Relaxed crystal structures

Na4LiSc3F14 (C2/m), relaxed in r2SCAN:
{"group": "I2/m", "cell": {"a": 7.3, "b": 10.567, "c": 7.569, "beta": 89.01}, "sites": [["Li", "2a", 0, 0, 0], ["Sc", "2d", 0.5, 0, 0], ["Sc", "4f", 0.75, 0.25, 0.25], ["Na", "2c", 0, 0, 0.5], ["Na", "2b", 0, 0.5, 0], ["Na", "4e", 0.25, 0.25, 0.25], ["F", "4i", 0.2459, 0, 0.0762], ["F", "8j", 0.7429, 0.1567, 0.4866], ["F", "8j", 0.9541, 0.1341, 0.1922], ["F", "8j", 0.5376, 0.1315, 0.1894]]}

RbNa3Mg4F12 (Pmn21), relaxed in r2SCAN:
{"group": "Pmn2_1", "cell": {"a": 15.555, "b": 5.5, "c": 5.573}, "sites": [["Rb", "2a", 0, 0.241, 0.01], ["Na", "2a", 0, 0.7615, 0.5367], ["Na", "4b", 0.2574, 0.2552, 0.9648], ["Mg", "4b", 0.1279, 0.7434, -0.0026], ["Mg", "4b", 0.1277, 0.2412, 0.4966], ["F", "2a", 0, 0.3215, 0.4993], ["F", "2a", 0, 0.7127, 0.9733], ["F", "4b", 0.2509, 0.1686, 0.5169], ["F", "4b", 0.1491, 0.4635, 0.221], ["F", "4b", 0.1146, 0.0011, 0.7553], ["F", "4b", 0.1463, 0.5119, 0.7271], ["F", "4b", 0.1086, 0.9516, 0.286]]}

RbNa3Mg4F12 (Cmcm), relaxed in r2SCAN:
{"group": "Cmcm", "cell": {"a": 7.78, "b": 7.834, "c": 15.618}, "sites": [["Rb", "4c", 0, 0.2467, 0.25], ["Na", "4c", 0, 0.7378, 0.25], ["Na", "8f", 0, 0.2368, 0.5043], ["Mg", "16h", 0.2488, 0.0024, 0.122], ["F", "8e", 0.1933, 0, 0], ["F", "8f", 0, 0.0465, 0.6461], ["F", "8f", 0, 0.4618, 0.604], ["F", "8g", 0.2137, 0.524, 0.25], ["F", "16h", 0.2163, 0.253, 0.1142]]}

RbNa3Mg4F12 (Cmcm), relaxed in PBEsol:
{"group": "Cmcm", "cell": {"a": 7.809, "b": 7.854, "c": 15.691}, "sites": [["Rb", "4c", 0, 0.2462, 0.25], ["Na", "4c", 0, 0.7386, 0.25], ["Na", "8f", 0, 0.2369, 0.5035], ["Mg", "16h", 0.249, 0.0028, 0.1222], ["F", "8e", 0.1945, 0, 0], ["F", "8f", 0, 0.0456, 0.6461], ["F", "8f", 0, 0.4599, 0.6043], ["F", "8g", 0.2135, 0.5236, 0.25], ["F", "16h", 0.215, 0.2534, 0.115]]}

RbNa3Mg4F12 (R32), relaxed in r2SCAN:
{"group": "R32", "cell": {"a": 5.518, "c": 27.119}, "sites": [["Rb", "3a", 0, 0, 0], ["Na", "3b", 0, 0, 0.5], ["Na", "6c", 0, 0, 0.2485], ["Mg", "6c", 0, 0, 0.1265], ["Mg", "6c", 0, 0, 0.3767], ["F", "9d", 0.5183, 0, 0], ["F", "9e", 0.5773, 0, 0.5], ["F", "18f", 0.4252, -0.005, 0.2471]]}

RbNa3Mg4F12 (R3), relaxed in r2SCAN:
{"group": "R3", "cell": {"a": 5.514, "c": 27.224}, "sites": [["Rb", "3a", 0, 0, 0.0005], ["Na", "3a", 0, 0, 0.5033], ["Na", "3a", 0, 0, 0.2578], ["Na", "3a", 0, 0, 0.7595], ["Mg", "3a", 0, 0, 0.1264], ["Mg", "3a", 0, 0, 0.8736], ["Mg", "3a", 0, 0, 0.377], ["Mg", "3a", 0, 0, 0.6232], ["F", "9b", 0.5156, -0.0053, -0.0018], ["F", "9b", 0.5753, -0.0054, 0.4985], ["F", "9b", 0.4253, -0.0056, 0.2466], ["F", "9b", -0.0038, 0.4238, 0.7522]]}

RbNa3Mg4F12 (Im-3), relaxed in r2SCAN:
{"group": "Im-3", "cell": {"a": 7.781}, "sites": [["Rb", "2a", 0, 0, 0], ["Na", "6b", 0, 0.5, 0.5], ["Mg", "8c", 0.25, 0.25, 0.25], ["F", "24g", 0, 0.2911, 0.212]]}

RbNa3Mg4F12 (Pmc21), relaxed in r2SCAN:
{"group": "Pmc2_1", "cell": {"a": 15.58, "b": 5.488, "c": 5.555}, "sites": [["Rb", "2a", 0, 0.2481, 0.005], ["Na", "4c", 0.2557, 0.2467, 0.9558], ["Na", "2b", 0.5, 0.2388, 0.0387], ["Mg", "4c", 0.1339, 0.7531, 0.0005], ["Mg", "4c", 0.3791, 0.7466, -0.0091], ["F", "2a", 0, 0.2677, 0.5024], ["F", "4c", 0.2579, 0.1759, 0.5176], ["F", "2b", 0.5, 0.3434, 0.4604], ["F", "4c", 0.1473, 0.4942, 0.2457], ["F", "4c", 0.1256, 0.0083, 0.7601], ["F", "4c", 0.3565, 0.4493, 0.1918], ["F", "4c", 0.4009, 0.0449, 0.784]]}
